Relaxed structures from a DFT study of interstitial H in amorphous In-Ga-Zn oxide (In:Ga:Zn = 2:3:1)

They can include metastable forms and reference structures, such as a clean host or a free molecule. Learned potentials proposed many of the starting structures, and made any amorphous part.

A periodic cell (Ga36HIn24O102Zn12, charge +1), relaxed in r2SCAN:
175
Lattice="13.1329 0 0 0 13.1329 0 0 0 13.1329" pbc="T T T"
O 3.864 1.967 0.257
O 9.585 3.749 0.258
Ga 4.983 9.292 0.345
Ga 9.962 1.897 0.419
In 7.441 3.671 0.535
In 7.528 7.162 0.527
O 12.473 9.054 0.457
Ga 3.935 12.314 0.495
O 0.469 0.05 0.619
O 10.258 11.538 0.629
Ga 7.072 0.017 0.812
Ga 12.805 1.651 0.838
O 11.795 5.323 0.849
O 3.607 5.144 1.004
In 8.265 10.304 0.984
O 8.213 1.5 1.143
Zn 2.696 6.83 1.222
O 4.883 10.958 1.24
In 12.519 7.25 1.258
O 6.548 8.882 1.303
O 0.79 2.985 1.439
O 2.001 10.623 1.439
O 11.161 1.009 1.614
O 9.299 6.701 1.588
Ga 10.018 4.959 1.712
O 3.808 8.403 1.693
O 5.817 3.216 1.861
O 3.318 0.032 2.004
Ga 4.391 1.646 1.995
O 6.165 6.338 2.13
O 7.494 11.854 2.079
Ga 11.047 12.266 2.129
O 0.978 6.275 2.238
O 5.93 0.659 2.378
Zn 13.016 4.473 2.445
In 1.308 12.395 2.419
O 8.34 4.241 2.514
Ga 2.872 9.67 2.729
O 9.323 9.815 2.716
O 12.519 11.287 2.737
In 4.573 4.702 2.814
Zn 5.43 8.007 2.874
Zn 9.825 8.029 3.03
In 5.623 11.724 3.143
In 7.25 2.235 3.162
O 3.5 2.783 3.156
O 11.843 8.04 3.249
O 11.118 4.847 3.267
O 1.418 8.808 3.56
O 9.891 12.435 3.578
O 0.835 0.874 3.686
In 7.564 5.865 3.663
Ga 1.799 2.404 3.756
Ga 12.813 9.7 3.781
O 4.166 10.257 3.848
O 3.357 6.292 3.861
Ga 1.642 6.962 3.856
O 0.929 3.955 4.027
Ga 8.802 10.919 4.085
O 8.872 2.095 4.344
O 5.804 4.96 4.446
O 1.872 11.699 4.441
Zn 11.806 6.504 4.493
O 8.818 7.293 4.479
O 6.978 10.694 4.493
Ga 10.1 0.807 4.611
O 11.457 2.115 4.824
O 5.728 7.912 4.778
In 10.163 3.788 4.902
O 4.732 12.645 4.853
O 6.097 2.416 4.964
O 0.54 6.425 5.209
Ga 3.482 11.362 5.345
Ga 1.384 0.098 5.435
O 8.295 4.716 5.466
O 12.636 10.114 5.514
In 4.509 1.364 5.614
O 2.432 1.751 5.585
In 4.598 6.277 5.604
Ga 6.016 9.544 5.578
Ga 0.949 4.676 5.695
O 9.667 10.557 5.68
Ga 6.692 3.859 5.985
O 11.069 5.541 5.952
Zn 9.261 6.339 6.132
O 10.42 0.181 6.309
In 11.49 11.555 6.312
O 4.417 10.123 6.426
O 13.089 0.307 6.567
Ga 11.669 1.75 6.644
O 2.577 4.511 6.573
Zn 8.902 9.172 6.6
O 0.015 3.455 6.825
O 2.591 12.341 6.87
O 5.66 5.07 6.97
O 3.424 7.226 7.023
O 10.365 3.3 7.142
O 7.029 9.312 7.113
H 0.357 6.746 7.199
Zn 1.88 2.73 7.281
O 7.38 2.653 7.419
O 9.454 7.65 7.469
Ga 3.668 8.939 7.565
O 4.703 1.34 7.687
In 11.841 4.763 7.863
Zn 1.389 11.212 7.9
O 0.432 6.158 7.971
O 1.964 9.392 8.086
Ga 8.883 3.383 8.204
In 2.568 5.762 8.302
O 12.576 11.516 8.295
O 11.649 1.435 8.448
O 8.34 5.115 8.541
Ga 13.024 0.243 8.613
Ga 6.171 1.905 8.645
O 1.432 1.452 8.761
In 3.382 0.267 8.906
In 6.291 5.512 8.869
Ga 6.657 8.985 8.867
Ga 9.076 6.765 9.023
O 4.797 8.894 9.043
O 10.862 5.942 9.22
O 2.416 3.873 9.342
O 7.227 7.325 9.443
O 5.844 3.544 9.486
O 4.351 5.88 9.637
Ga 1.256 8.718 9.61
O 1.983 12.027 9.742
O 12.605 8.855 9.784
O 4.668 11.896 9.773
O 6.968 0.678 9.859
O 9.253 2.692 9.884
O 7.526 10.151 10.038
Ga 1.104 2.794 10.132
O 12.507 3.565 10.109
Ga 4.121 3.718 10.102
O 1.997 7.04 10.065
Ga 11.569 7.376 10.129
Zn 12.1 10.87 10.088
O 9.818 7.954 10.315
O 4.13 1.753 10.392
In 11.172 1.842 10.436
O 12.465 0.148 10.48
In 4.079 7.831 10.668
Ga 3.391 11.009 10.771
Ga 8.039 1.75 10.9
O 2.405 9.415 10.947
Ga 8.967 9.418 10.982
In 6.336 11.737 10.962
O 10.336 10.713 11.073
O 12.417 6.524 11.517
Ga 1.142 6.464 11.613
O 1.433 1.957 11.713
O 4.901 10.001 11.745
In 1.002 12.947 11.703
O 9.561 1.032 11.832
O 0.003 10.991 11.791
O 4.135 4.134 11.871
Ga 5.037 1.71 11.985
Zn 9.624 12.264 12.01
O 6.777 2.43 12.062
In 12.177 4.442 12.099
O 1.169 4.723 12.093
O 2.796 11.955 12.268
O 4.754 7.339 12.515
O 7.76 11.917 12.5
O 11.726 2.413 12.591
O 6.788 5.429 12.706
O 8.547 8.835 12.669
O 5.484 13.127 12.716
Ga 4.931 5.506 12.796
Zn 11.502 10.43 12.804
In 1.246 9.708 12.868
O 1.587 7.598 12.967
In 2.392 3.39 13.111

A periodic cell (Ga36HIn24O102Zn12, charge +1), relaxed in HSE06:
175
Lattice="13.1329 0 0 0 13.1329 0 0 0 13.1329" pbc="T T T"
O 3.909 2.023 0.256
O 9.574 3.734 0.273
Ga 4.984 9.29 0.344
Ga 9.95 1.889 0.42
O 12.471 9.002 0.403
In 7.443 3.673 0.547
In 7.548 7.165 0.542
Ga 3.935 12.302 0.489
O 0.463 0.056 0.618
O 10.259 11.52 0.638
Ga 7.065 0.016 0.819
Ga 12.793 1.651 0.829
O 11.797 5.328 0.84
O 3.633 5.164 1.018
In 8.262 10.304 0.996
O 8.202 1.492 1.145
Zn 2.689 6.834 1.211
In 12.49 7.244 1.283
O 6.552 8.883 1.285
O 4.859 10.951 1.26
O 0.772 2.999 1.391
O 1.983 10.616 1.422
O 9.333 6.705 1.549
O 11.154 0.997 1.603
Ga 10.025 4.957 1.704
O 3.811 8.405 1.691
O 5.843 3.226 1.887
O 3.299 0.052 1.964
Ga 4.387 1.644 1.989
O 6.189 6.356 2.14
O 7.471 11.846 2.071
Ga 11.038 12.265 2.134
O 0.972 6.298 2.237
O 5.918 0.658 2.391
Zn 13.038 4.463 2.438
In 1.305 12.402 2.407
O 8.359 4.245 2.513
Ga 2.874 9.681 2.711
O 9.296 9.816 2.735
O 12.516 11.285 2.722
In 4.57 4.699 2.82
Zn 5.44 8.013 2.874
Zn 9.815 8.029 3.011
O 3.5 2.794 3.128
In 5.626 11.718 3.149
In 7.23 2.224 3.176
O 11.839 8.051 3.243
O 11.127 4.834 3.258
O 1.422 8.818 3.555
O 9.889 12.43 3.59
O 0.864 0.878 3.686
In 7.56 5.831 3.655
Ga 1.836 2.396 3.794
Ga 12.822 9.712 3.78
O 4.16 10.263 3.839
O 3.357 6.292 3.878
Ga 1.649 6.974 3.854
O 0.949 3.941 4.025
Ga 8.808 10.914 4.115
O 8.853 2.086 4.338
O 5.795 4.967 4.441
O 8.811 7.253 4.43
O 1.87 11.7 4.413
Zn 11.816 6.487 4.466
O 6.981 10.711 4.512
Ga 10.078 0.804 4.627
O 11.424 2.116 4.834
O 5.726 7.939 4.788
O 4.729 12.633 4.85
In 10.149 3.786 4.891
O 6.075 2.42 4.982
O 0.542 6.415 5.191
Ga 3.47 11.354 5.331
Ga 1.388 0.087 5.431
O 8.292 4.704 5.465
O 12.62 10.137 5.501
O 2.464 1.735 5.586
In 4.621 6.304 5.596
Ga 6.009 9.564 5.593
In 4.535 1.322 5.657
Ga 0.962 4.674 5.685
O 9.667 10.572 5.715
O 11.047 5.545 5.924
Ga 6.693 3.858 5.992
Zn 9.254 6.364 6.098
O 10.427 0.178 6.315
In 11.494 11.562 6.329
O 4.393 10.107 6.416
O 13.094 0.32 6.564
Ga 11.661 1.753 6.648
O 2.566 4.491 6.584
Zn 8.879 9.232 6.682
O 0.004 3.469 6.809
O 2.581 12.331 6.838
O 5.685 5.099 6.955
O 3.434 7.214 7.024
O 10.365 3.311 7.145
O 7.002 9.361 7.146
H 0.386 6.747 7.164
Zn 1.859 2.718 7.271
O 7.38 2.663 7.434
O 9.403 7.653 7.458
Ga 3.659 8.927 7.566
O 4.719 1.305 7.714
In 11.83 4.797 7.803
O 0.445 6.157 7.932
Zn 1.406 11.214 7.903
O 1.959 9.384 8.083
Ga 8.891 3.384 8.216
In 2.566 5.747 8.289
O 12.583 11.528 8.297
O 11.655 1.437 8.45
Ga 13.029 0.253 8.613
O 8.335 5.102 8.588
Ga 6.181 1.906 8.66
O 1.444 1.45 8.761
In 6.286 5.505 8.861
Ga 6.634 8.979 8.888
In 3.398 0.279 8.954
Ga 9.067 6.761 9.013
O 4.775 8.889 9.059
O 10.872 5.967 9.164
O 2.413 3.876 9.356
O 7.211 7.315 9.424
O 5.819 3.551 9.471
O 4.343 5.882 9.609
Ga 1.256 8.715 9.606
O 2.003 12.029 9.731
O 12.607 8.843 9.788
O 4.678 11.905 9.799
O 6.972 0.694 9.871
O 9.269 2.675 9.885
Ga 1.11 2.784 10.135
O 12.519 3.541 10.146
Ga 4.114 3.727 10.115
O 1.986 7.034 10.053
Ga 11.564 7.365 10.124
O 7.52 10.128 10.06
Zn 12.102 10.86 10.088
O 9.81 7.937 10.314
O 4.138 1.765 10.413
In 11.182 1.844 10.438
O 12.489 0.166 10.479
In 4.046 7.79 10.648
Ga 3.393 11.006 10.777
Ga 8.053 1.747 10.908
O 2.408 9.412 10.939
Ga 8.972 9.403 10.994
In 6.327 11.696 10.992
O 10.334 10.703 11.073
O 12.418 6.488 11.484
Ga 1.133 6.46 11.605
O 1.454 1.949 11.712
In 1 12.945 11.715
O 9.566 1.021 11.836
O 4.904 10.046 11.769
O 0.008 10.988 11.795
O 4.113 4.193 11.865
Ga 5.063 1.702 11.988
Zn 9.613 12.249 12.021
O 6.792 2.443 12.063
In 12.211 4.423 12.117
O 1.18 4.732 12.114
O 2.799 11.975 12.256
O 4.756 7.358 12.485
O 7.751 11.912 12.506
O 11.713 2.414 12.593
O 5.487 -0.001 12.736
O 6.79 5.44 12.741
O 8.557 8.842 12.685
Ga 4.936 5.53 12.807
Zn 11.503 10.416 12.809
O 1.618 7.601 12.932
In 1.235 9.689 12.86
In 2.4 3.386 13.098

A periodic cell (Ga36In24O102Zn12), relaxed in r2SCAN:
174
Lattice="13.1329 0 0 0 13.1329 0 0 0 13.1329" pbc="T T T"
O 3.835 1.949 0.285
O 9.556 3.712 0.281
Ga 5 9.269 0.336
Ga 9.95 1.874 0.424
O 12.513 8.956 0.379
Ga 3.932 12.288 0.494
O 0.492 0.092 0.63
In 7.43 3.654 0.554
In 7.523 7.143 0.554
O 10.273 11.508 0.643
Ga 7.056 0.003 0.829
Ga 12.792 1.675 0.844
O 11.735 5.297 0.818
O 3.612 5.138 0.963
In 8.251 10.282 0.997
O 8.206 1.473 1.162
Zn 2.684 6.817 1.168
O 4.895 10.941 1.237
In 12.367 7.211 1.305
O 6.546 8.861 1.32
O 0.73 3.059 1.399
O 2.015 10.66 1.377
O 11.158 0.999 1.614
O 9.326 6.704 1.583
Ga 9.999 4.934 1.723
O 3.795 8.399 1.651
O 5.807 3.188 1.867
Ga 4.36 1.624 2.027
O 3.329 13.131 2.014
O 0.954 6.284 2.129
O 6.152 6.319 2.147
O 7.496 11.841 2.095
Ga 11.037 12.266 2.143
O 5.915 0.643 2.401
In 1.312 12.427 2.424
O 8.314 4.26 2.529
Zn 13.032 4.464 2.553
Ga 2.864 9.69 2.67
O 9.323 9.804 2.723
O 12.528 11.291 2.705
In 4.565 4.691 2.784
Zn 5.332 7.944 2.908
Zn 9.776 8.011 3.068
In 5.629 11.685 3.146
In 7.245 2.219 3.175
O 3.471 2.8 3.156
O 11.797 8.058 3.249
O 11.121 4.836 3.258
O 1.397 8.823 3.454
O 9.886 12.425 3.595
O 0.902 0.918 3.72
In 7.507 5.858 3.723
Ga 1.642 6.966 3.749
O 3.376 6.332 3.773
Ga 12.82 9.703 3.761
O 4.155 10.216 3.823
Ga 1.814 2.488 3.93
Ga 8.801 10.9 4.098
O 0.932 4.036 4.175
O 8.88 2.092 4.34
O 1.881 11.684 4.416
O 5.762 4.892 4.454
O 8.776 7.288 4.517
O 6.976 10.624 4.487
Ga 10.095 0.796 4.648
Zn 11.815 6.548 4.551
O 11.457 2.09 4.81
O 5.696 7.815 4.803
In 10.19 3.777 4.912
O 4.746 12.598 4.853
O 6.127 2.364 4.997
O 0.54 6.524 5.082
Ga 3.487 11.316 5.329
Ga 1.416 0.078 5.438
O 8.295 4.691 5.475
O 12.634 10.125 5.486
In 4.553 1.302 5.65
O 2.49 1.723 5.636
In 4.488 6.13 5.622
Ga 6.022 9.453 5.572
O 9.664 10.541 5.693
Ga 0.919 4.883 5.907
O 11.072 5.512 5.946
Ga 6.713 3.815 6.013
Zn 9.277 6.306 6.15
O 10.437 0.173 6.329
In 11.499 11.555 6.317
O 4.431 10.08 6.402
O 2.708 4.527 6.473
O 13.108 0.247 6.559
Ga 11.784 1.782 6.634
Zn 8.898 9.149 6.602
O 0.019 3.278 6.795
O 2.618 12.314 6.843
O 5.694 5.034 6.983
O 3.476 7.193 7.068
O 7.027 9.285 7.123
O 10.393 3.298 7.165
Zn 1.901 2.762 7.26
O 7.417 2.616 7.44
O 9.449 7.631 7.476
Ga 3.686 8.913 7.559
O 4.746 1.295 7.712
O 0.551 5.738 7.67
In 11.902 4.708 7.899
Zn 1.401 11.215 7.881
O 1.976 9.397 8.03
Ga 8.914 3.368 8.223
In 2.544 5.723 8.287
O 12.588 11.488 8.307
O 11.642 1.382 8.444
Ga 13.031 0.215 8.619
O 8.348 5.091 8.57
Ga 6.205 1.876 8.668
O 1.437 1.415 8.759
In 3.387 0.27 8.926
In 6.29 5.503 8.88
Ga 6.656 8.961 8.88
Ga 9.092 6.74 9.03
O 4.796 8.88 9.059
O 10.89 5.946 9.211
O 2.462 3.793 9.287
O 5.871 3.521 9.493
O 7.235 7.304 9.451
Ga 1.246 8.726 9.537
O 4.34 5.842 9.674
O 1.99 12.014 9.726
O 12.603 8.852 9.784
O 4.686 11.884 9.758
O 6.998 0.646 9.876
O 9.265 2.674 9.909
O 1.938 7.03 9.971
O 7.53 10.133 10.047
Ga 1.12 2.773 10.108
O 12.516 3.531 10.11
Ga 4.143 3.692 10.092
Ga 11.569 7.373 10.142
Zn 12.109 10.873 10.113
O 9.816 7.936 10.33
O 4.154 1.727 10.404
In 11.181 1.812 10.432
O 12.468 0.111 10.493
In 4.032 7.811 10.668
Ga 3.401 11.002 10.746
Ga 8.049 1.73 10.924
O 2.411 9.415 10.872
Ga 8.969 9.402 10.997
In 6.338 11.727 10.972
O 10.347 10.688 11.096
O 12.426 6.512 11.521
Ga 1.142 6.465 11.563
O 1.438 1.956 11.705
In 1.011 12.946 11.718
O 9.561 0.998 11.848
O 4.895 10.007 11.751
O 0.018 10.983 11.822
O 4.184 4.067 11.875
Ga 5.024 1.722 12.018
O 1.206 4.718 12.028
Zn 9.625 12.231 12.031
O 6.781 2.41 12.078
In 12.215 4.419 12.105
O 2.823 11.979 12.233
O 4.827 7.329 12.476
O 7.756 11.893 12.518
O 11.71 2.399 12.58
O 6.802 5.41 12.72
O 8.546 8.818 12.681
O 5.485 13.128 12.734
Ga 4.944 5.492 12.758
O 1.795 7.614 12.8
In 1.276 9.665 12.833
Zn 11.532 10.401 12.847
In 2.383 3.39 13.117

A periodic cell (Ga36HIn24O102Zn12, charge -1), relaxed in r2SCAN:
175
Lattice="13.1329 0 0 0 13.1329 0 0 0 13.1329" pbc="T T T"
O 12.527 8.923 0.249
O 3.883 1.992 0.324
O 9.531 3.739 0.297
Ga 5.014 9.293 0.332
Ga 9.937 1.909 0.449
O 0.466 0.118 0.547
In 7.515 7.176 0.549
Ga 4.045 12.325 0.465
In 7.417 3.714 0.615
O 10.336 11.55 0.588
Ga 12.809 1.722 0.719
O 11.709 5.366 0.814
Ga 7.137 0.009 0.878
In 8.237 10.283 0.881
O 3.617 5.155 1.006
O 8.236 1.483 1.215
Zn 2.687 6.826 1.226
O 0.748 3.058 1.338
In 12.444 7.263 1.332
O 6.547 8.876 1.314
O 2.024 10.636 1.253
O 4.873 10.951 1.301
O 11.201 1.057 1.585
O 3.775 8.434 1.646
Ga 10.02 4.913 1.736
O 9.161 6.598 1.734
O 5.801 3.185 1.918
O 3.377 0.017 1.985
Ga 4.42 1.638 2.054
O 6.103 6.309 2.128
O 7.526 11.796 2.108
Ga 11.086 12.325 2.067
O 0.961 6.232 2.185
In 1.388 12.482 2.227
O 5.961 0.634 2.454
Zn 13.069 4.413 2.507
O 8.305 4.172 2.585
O 9.255 9.698 2.564
Ga 2.853 9.77 2.646
O 12.602 11.381 2.557
In 4.526 4.673 2.838
Zn 5.276 7.932 2.9
Zn 9.78 7.985 3.131
In 7.258 2.229 3.229
O 3.455 2.738 3.173
O 11.145 4.615 3.231
O 11.695 7.773 3.22
In 5.613 11.708 3.168
O 1.35 8.821 3.472
O 9.897 12.368 3.484
In 7.522 5.858 3.662
O 3.367 6.389 3.749
Ga 1.616 6.989 3.773
O 4.196 10.155 3.843
O 0.946 0.658 3.877
Ga 0.18 10.28 3.896
Ga 8.744 10.854 3.886
Ga 1.881 2.25 4.045
O 1.833 11.277 4.002
O 0.943 3.803 4.091
O 8.896 1.972 4.373
O 5.784 4.908 4.453
Zn 11.838 6.36 4.465
O 6.943 10.68 4.488
Ga 10.088 0.641 4.619
O 8.686 7.322 4.601
O 5.668 7.851 4.786
O 4.557 12.628 4.795
In 10.213 3.642 4.909
O 11.436 1.921 4.964
O 6.116 2.34 5.045
O 0.571 6.387 5.113
Ga 3.373 11.273 5.239
O 9.672 10.227 5.346
O 8.332 4.608 5.416
O 12.71 11.155 5.423
Ga 0.772 12.697 5.444
Ga 5.919 9.513 5.533
In 4.515 6.192 5.634
In 4.525 1.291 5.735
O 2.587 1.927 5.738
Ga 1.211 4.734 5.656
O 11.068 5.43 5.908
Ga 6.723 3.813 6.007
Zn 9.252 6.173 6.162
Zn 8.717 8.854 6.205
O 2.903 4.851 6.319
O 10.287 13.1 6.325
O 4.371 10.161 6.427
O 2.217 12.085 6.504
In 10.989 11.175 6.731
O 0.006 0.656 6.774
Ga 11.357 1.497 6.807
O 0.313 3.745 6.942
O 5.752 5.054 6.967
O 6.987 9.257 7.039
Zn 1.347 2.147 7.145
O 10.468 3.231 7.21
O 3.655 7.242 7.217
O 7.479 2.615 7.448
O 9.503 7.601 7.37
Ga 3.714 8.982 7.639
O 4.798 1.196 7.795
In 11.999 4.918 7.796
O 0.561 6.338 8
O 1.927 9.294 7.987
H 10.395 10.271 8.091
Zn 1.474 11.155 8.062
Ga 8.96 3.399 8.249
In 2.639 5.653 8.25
O 8.38 5.131 8.448
O 12.724 11.541 8.42
O 11.363 1.141 8.597
Ga 6.264 1.893 8.675
Ga 0.897 7.985 8.732
Ga 12.954 0.212 8.798
Ga 6.691 9.018 8.824
In 6.335 5.53 8.852
Ga 9.098 6.79 8.94
O 1.397 1.401 8.953
O 4.841 9.017 9.125
In 3.47 0.407 9.206
O 10.873 5.913 9.173
O 2.522 3.863 9.376
O 7.265 7.345 9.367
O 5.927 3.542 9.489
O 12.591 8.705 9.588
O 4.423 5.834 9.693
O 2.146 12.015 9.72
O 4.792 11.96 9.8
O 7.067 0.701 9.909
O 9.271 2.813 9.978
O 2.051 7.047 9.987
O 7.602 10.17 9.985
O 12.543 3.566 10.101
Ga 4.219 3.809 10.148
Ga 11.528 7.327 10.146
Zn 12.184 10.632 10.054
Ga 1.165 2.88 10.19
O 9.795 7.889 10.323
O 4.219 1.843 10.514
In 11.178 1.913 10.505
In 3.987 7.824 10.629
O 12.495 0.254 10.655
Ga 3.562 10.99 10.806
Ga 9.008 9.406 10.943
Ga 8.08 1.809 10.958
In 6.455 11.756 10.973
O 2.651 9.434 11.064
O 10.408 10.653 11.079
Ga 1.184 6.475 11.509
O 12.459 6.509 11.475
O 0.078 10.972 11.737
In 1.086 12.933 11.683
O 1.48 1.994 11.76
O 5.12 10.203 11.843
O 9.572 1.035 11.872
O 4.242 4.139 11.935
O 1.229 4.715 11.986
Zn 9.729 12.253 11.96
Ga 5.103 1.788 12.105
O 6.832 2.491 12.121
In 12.238 4.487 12.113
O 2.976 12.176 12.166
O 4.843 7.408 12.458
O 7.857 11.925 12.524
O 11.678 2.503 12.579
O 8.531 8.789 12.61
O 6.811 5.446 12.729
In 1.323 9.586 12.704
O 5.601 0.065 12.802
Ga 4.957 5.582 12.823
Zn 11.62 10.45 12.838
O 1.722 7.518 12.874
In 2.431 3.428 13.122

A periodic cell (Ga36HIn24O102Zn12, charge -1), relaxed in HSE06:
175
Lattice="13.1329 0 0 0 13.1329 0 0 0 13.1329" pbc="T T T"
O 3.919 2.036 0.322
O 9.518 3.724 0.312
O 12.535 8.908 0.252
Ga 5.003 9.292 0.341
Ga 9.927 1.9 0.451
Ga 4.049 12.321 0.464
O 0.474 0.132 0.551
In 7.415 3.715 0.622
In 7.518 7.174 0.561
O 10.344 11.532 0.595
Ga 12.796 1.721 0.722
O 11.703 5.369 0.799
Ga 7.131 0.008 0.887
In 8.221 10.275 0.884
O 3.632 5.163 1.016
O 8.228 1.475 1.215
Zn 2.679 6.826 1.211
O 0.741 3.063 1.31
In 12.427 7.253 1.328
O 6.544 8.873 1.291
O 2.011 10.633 1.252
O 4.849 10.949 1.323
O 11.193 1.045 1.578
Ga 10.023 4.909 1.727
O 9.167 6.589 1.705
O 3.768 8.438 1.655
O 5.817 3.191 1.934
O 3.364 0.041 1.955
Ga 4.425 1.643 2.047
O 6.116 6.324 2.145
O 7.507 11.788 2.101
Ga 11.078 12.32 2.071
O 0.953 6.25 2.184
In 1.392 12.488 2.22
O 5.956 0.636 2.466
Zn 13.091 4.403 2.507
O 8.305 4.174 2.588
O 9.226 9.696 2.567
Ga 2.855 9.787 2.649
O 12.604 11.401 2.567
In 4.527 4.673 2.839
Zn 5.259 7.92 2.915
Zn 9.758 7.975 3.112
In 7.245 2.231 3.237
O 3.464 2.744 3.162
O 11.148 4.591 3.217
O 11.668 7.745 3.195
In 5.614 11.71 3.175
O 1.352 8.831 3.488
O 9.89 12.365 3.49
In 7.512 5.833 3.662
O 3.362 6.385 3.759
Ga 1.618 7.001 3.769
O 4.201 10.165 3.848
O 0.976 0.656 3.884
Ga 0.204 10.304 3.89
Ga 8.736 10.85 3.891
O 1.855 11.275 3.971
Ga 1.914 2.244 4.058
O 0.966 3.788 4.092
O 8.882 1.964 4.363
Zn 11.85 6.333 4.432
O 5.771 4.913 4.451
O 6.938 10.691 4.495
Ga 10.066 0.636 4.63
O 8.661 7.304 4.575
O 5.643 7.866 4.804
O 4.562 12.632 4.799
In 10.201 3.632 4.896
O 11.407 1.915 4.97
O 6.111 2.347 5.059
O 0.573 6.371 5.093
Ga 3.374 11.279 5.234
O 8.333 4.594 5.415
O 9.664 10.235 5.352
O 12.719 11.17 5.412
Ga 0.766 12.716 5.45
Ga 5.908 9.526 5.539
Ga 1.233 4.734 5.644
In 4.517 6.196 5.639
O 2.618 1.93 5.747
In 4.546 1.275 5.76
O 11.055 5.422 5.877
Ga 6.731 3.812 6.02
Zn 9.253 6.186 6.122
Zn 8.71 8.88 6.237
O 2.911 4.859 6.327
O 10.286 13.098 6.332
O 4.357 10.162 6.429
O 2.204 12.078 6.482
In 10.999 11.181 6.708
O 0.002 0.676 6.769
Ga 11.347 1.501 6.814
O 0.321 3.765 6.934
O 5.781 5.08 6.955
O 6.975 9.286 7.048
Zn 1.35 2.159 7.139
O 10.468 3.235 7.208
O 3.642 7.243 7.209
O 9.473 7.587 7.361
O 7.482 2.623 7.463
Ga 3.708 8.977 7.637
In 12.002 4.952 7.737
O 4.812 1.176 7.81
O 0.57 6.349 7.981
O 1.928 9.296 7.996
H 10.447 10.253 8.063
Zn 1.489 11.162 8.063
In 2.634 5.658 8.248
Ga 8.971 3.399 8.26
O 12.741 11.558 8.428
O 8.372 5.113 8.503
O 11.377 1.152 8.604
Ga 6.27 1.896 8.685
Ga 0.894 7.988 8.726
Ga 12.963 0.226 8.8
In 6.327 5.527 8.849
Ga 6.681 9.012 8.827
O 1.412 1.4 8.943
Ga 9.09 6.777 8.932
O 10.887 5.92 9.123
O 4.832 9.005 9.127
In 3.493 0.409 9.233
O 7.256 7.339 9.346
O 2.512 3.875 9.381
O 5.9 3.548 9.471
O 12.583 8.69 9.581
O 4.414 5.844 9.672
O 2.174 12.023 9.716
O 4.806 11.963 9.829
O 7.069 0.713 9.919
O 9.286 2.791 9.98
O 2.038 7.051 9.986
O 7.599 10.146 9.999
Zn 12.192 10.623 10.048
O 12.556 3.544 10.143
Ga 4.207 3.821 10.148
Ga 11.524 7.308 10.133
Ga 1.171 2.862 10.185
O 9.79 7.864 10.319
O 4.226 1.851 10.523
In 11.189 1.912 10.513
In 3.966 7.821 10.622
O 12.521 0.274 10.655
Ga 3.563 10.997 10.82
Ga 9.013 9.382 10.95
Ga 8.093 1.804 10.966
In 6.461 11.724 10.983
O 2.661 9.441 11.081
O 10.405 10.636 11.08
Ga 1.175 6.476 11.507
O 12.455 6.483 11.451
O 0.082 10.969 11.739
In 1.086 12.932 11.696
O 1.506 1.991 11.754
O 9.577 1.023 11.877
O 4.217 4.179 11.923
O 5.114 10.225 11.87
O 1.235 4.73 12.017
Zn 9.719 12.235 11.976
Ga 5.122 1.781 12.103
O 6.842 2.5 12.12
In 12.267 4.471 12.128
O 2.973 12.186 12.17
O 4.821 7.413 12.445
O 7.847 11.914 12.529
O 11.669 2.503 12.587
O 8.537 8.786 12.62
In 1.32 9.585 12.708
O 5.602 0.069 12.82
O 6.8 5.452 12.76
Ga 4.95 5.595 12.822
Zn 11.616 10.426 12.829
O 1.724 7.525 12.857
In 2.437 3.424 13.107
